Relaxed structures: P63/mmc Sr(10-11) on I4/mmm K2MgH4(001)

4 cells of Sr(10-11) on 8 of K2MgH4(001), with [11-2-3] along [010]; the film is strained by −2.9% and −4.5% in the plane and +1.9% along its normal. The learned potential PET-MAD placed the film on the substrate, for up to three pairs of terminations. DFT then relaxed up to 6 Å on each side of the interface, with the rest of the substrate held and the rest of the film rigid, and the same atoms of each slab alone.

The interface (H96K48Mg24Sr32), relaxed in r2SCAN+rVV10:
200
Lattice="-7.9723 0 0 -3.9862 -15.9447 0 0 0 44.8" pbc="T T F"
K -9.968 -13.957 7.196
K -5.982 -13.957 7.196
H -7.979 -11.963 7.16
H -3.993 -11.963 7.16
K -9.968 -9.97 7.196
K -5.982 -9.97 7.196
H -7.979 -7.976 7.16
H -3.993 -7.976 7.16
K -5.982 -5.984 7.196
K -1.996 -5.984 7.196
H -7.979 -3.99 7.16
H -3.993 -3.99 7.16
K -5.982 -1.998 7.196
K -1.996 -1.998 7.196
H -3.993 -0.004 7.16
H -0.007 -0.004 7.16
H -9.968 -15.941 9.15
H -5.982 -15.941 9.15
H -9.968 -11.955 9.15
Mg -7.973 -11.958 9.134
H -5.982 -11.955 9.15
Mg -3.987 -11.958 9.134
Mg -7.973 -7.972 9.134
H -5.982 -7.968 9.15
Mg -3.987 -7.972 9.134
H -1.995 -7.968 9.15
Mg -7.973 -3.986 9.134
H -5.982 -3.982 9.15
Mg -3.987 -3.986 9.134
H -1.995 -3.982 9.15
Mg -3.987 0 9.134
Mg -0.001 0 9.134
H -7.969 -13.951 9.154
H -3.983 -13.951 9.154
H -7.969 -9.965 9.154
H -3.983 -9.965 9.154
H -7.969 -5.979 9.154
H -3.983 -5.979 9.154
H -7.969 -1.993 9.154
H -3.983 -1.993 9.154
K -9.972 -13.956 11.07
K -5.986 -13.956 11.07
H -7.975 -11.96 11.138
H -3.989 -11.96 11.138
K -9.972 -9.97 11.07
K -5.986 -9.97 11.07
H -7.975 -7.973 11.138
H -3.989 -7.973 11.138
K -5.986 -5.984 11.07
K -1.999 -5.984 11.07
H -7.975 -3.987 11.138
H -3.989 -3.987 11.138
K -5.986 -1.997 11.07
K -1.999 -1.997 11.07
H -3.989 -0.001 11.138
H -0.003 -0.001 11.138
H -9.965 -13.952 13.84
H -5.979 -13.952 13.84
H -9.965 -9.965 13.84
H -5.979 -9.965 13.84
H -5.979 -5.979 13.84
H -1.993 -5.979 13.84
H -5.979 -1.993 13.84
H -1.993 -1.993 13.84
K -7.972 -11.959 13.89
K -3.986 -11.959 13.89
K -7.972 -7.972 13.89
K -3.986 -7.972 13.89
K -7.972 -3.986 13.89
K -3.986 -3.986 13.89
K -3.986 0 13.89
K 0 0 13.89
Mg -9.965 -13.952 15.839
H -7.972 -13.952 15.839
Mg -5.979 -13.952 15.839
H -3.986 -13.952 15.839
H -9.965 -11.959 15.839
H -5.979 -11.959 15.839
Mg -9.965 -9.965 15.839
H -7.972 -9.965 15.839
Mg -5.979 -9.965 15.839
H -3.986 -9.965 15.839
H -5.979 -7.972 15.839
H -1.993 -7.972 15.839
H -7.972 -5.979 15.839
Mg -5.979 -5.979 15.839
H -3.986 -5.979 15.839
Mg -1.993 -5.979 15.839
H -5.979 -3.986 15.839
H -1.993 -3.986 15.839
H -7.972 -1.993 15.839
Mg -5.979 -1.993 15.839
H -3.986 -1.993 15.839
Mg -1.993 -1.993 15.839
H -5.979 0 15.839
H -1.993 0 15.839
H -9.965 -13.952 17.838
H -5.979 -13.952 17.838
K -7.972 -11.959 17.788
K -3.986 -11.959 17.788
H -9.965 -9.965 17.838
H -5.979 -9.965 17.838
K -7.972 -7.972 17.788
K -3.986 -7.972 17.788
H -5.979 -5.979 17.838
H -1.993 -5.979 17.838
K -7.972 -3.986 17.788
K -3.986 -3.986 17.788
H -5.979 -1.993 17.838
H -1.993 -1.993 17.838
K -3.986 0 17.788
K 0 0 17.788
H -7.988 -11.992 20.543
H -3.996 -11.996 20.544
H -7.977 -7.962 20.487
H -3.977 -7.972 20.491
K -9.971 -13.963 20.618
K -5.985 -13.962 20.618
K -9.972 -9.98 20.577
K -5.984 -9.983 20.569
K -5.967 -5.955 20.574
K -1.982 -5.956 20.58
H -7.953 -3.944 20.553
H -3.967 -3.947 20.552
K -5.968 -1.981 20.623
K -1.98 -1.979 20.621
H -7.968 0.001 20.587
H -3.984 -0.002 20.581
H -5.976 -7.97 22.428
H -9.988 -11.961 22.549
H -5.991 -11.964 22.542
Mg -3.998 -11.956 22.541
Mg -7.995 -11.947 22.54
H -7.981 -9.973 22.471
H -3.995 -9.984 22.491
Mg -7.967 -7.967 22.467
Mg -3.987 -7.974 22.472
H -1.992 -7.969 22.459
H -7.957 -5.958 22.489
H -3.972 -5.961 22.489
Mg -3.96 -3.988 22.55
Mg -11.952 -15.942 22.588
Mg -7.971 -15.941 22.581
H -5.974 -15.943 22.587
H -7.982 -13.95 22.568
H -3.992 -13.952 22.589
Mg -7.95 -3.986 22.554
H -5.955 -3.977 22.559
H -1.968 -3.979 22.558
H -7.957 -1.989 22.593
H -3.972 -1.989 22.583
H -5.977 0.001 22.59
K -9.979 -9.897 24.448
K -6.018 -9.932 24.382
H -7.938 -7.965 24.412
H -4.02 -7.975 24.421
K -5.941 -6.02 24.403
K -1.97 -6.045 24.431
K -9.96 -13.921 24.487
K -6.025 -13.928 24.458
K -5.936 -2.009 24.492
K -1.976 -2.01 24.473
H -7.97 -15.927 24.635
H -8.011 -11.909 24.569
H -4.033 -11.942 24.62
H -7.918 -4.017 24.625
H -3.933 -4.009 24.612
H -7.97 -0.001 24.655
Sr -4.236 -11.993 27.414
Sr -7.72 -4.129 27.532
Sr -0.029 -0.099 27.496
Sr -7.954 -15.839 27.597
Sr -3.68 -4.006 27.575
Sr -8.23 -11.759 27.742
Sr -5.956 -8.056 27.863
Sr -9.93 -7.892 28.121
Sr -10.298 -14.164 30.703
Sr -5.755 -2.235 30.731
Sr -3.543 -10.22 30.88
Sr -4.608 -6.17 30.929
Sr -1.773 -1.673 30.934
Sr -6.317 -13.56 31.005
Sr -8.585 -5.593 31.199
Sr -7.525 -9.58 31.259
Sr -9.28 -12.095 34.081
Sr -2.304 -8.109 34.081
Sr -3.301 -4.122 34.081
Sr -4.298 -0.136 34.081
Sr -4.347 -14.991 34.512
Sr -5.343 -11.005 34.512
Sr -6.34 -7.018 34.512
Sr -7.336 -3.032 34.512
Sr -7.107 -13.653 37.364
Sr -8.104 -9.667 37.364
Sr -9.1 -5.681 37.364
Sr -2.125 -1.695 37.364
Sr -3.208 -12.526 37.79
Sr -4.204 -8.54 37.79
Sr -5.201 -4.554 37.79
Sr -6.197 -0.568 37.79

The strained slab of P63/mmc Sr(10-11) alone (Sr32), relaxed in r2SCAN+rVV10:
32
Lattice="-7.9723 0 0 -3.9862 -15.9447 0 0 0 24" pbc="T T F"
Sr -4.615 -13.005 6.834
Sr -5.605 -9.017 6.82
Sr -6.607 -5.033 6.834
Sr -7.601 -1.046 6.83
Sr -7.693 -15.851 7.249
Sr -8.688 -11.864 7.23
Sr -9.681 -7.878 7.233
Sr -2.711 -3.891 7.238
Sr -10.453 -14.511 10.114
Sr -3.472 -10.525 10.107
Sr -4.475 -6.541 10.111
Sr -5.469 -2.552 10.117
Sr -6.527 -13.407 10.536
Sr -7.523 -9.421 10.528
Sr -8.52 -5.439 10.541
Sr -1.543 -1.452 10.535
Sr -9.314 -12.058 13.471
Sr -2.338 -8.072 13.471
Sr -3.335 -4.086 13.471
Sr -4.331 -0.1 13.471
Sr -4.38 -14.954 13.902
Sr -5.377 -10.968 13.902
Sr -6.374 -6.982 13.902
Sr -7.37 -2.996 13.902
Sr -7.141 -13.617 16.754
Sr -8.138 -9.63 16.754
Sr -9.134 -5.644 16.754
Sr -2.158 -1.658 16.754
Sr -3.242 -12.49 17.18
Sr -4.238 -8.504 17.18
Sr -5.235 -4.517 17.18
Sr -6.231 -0.531 17.18
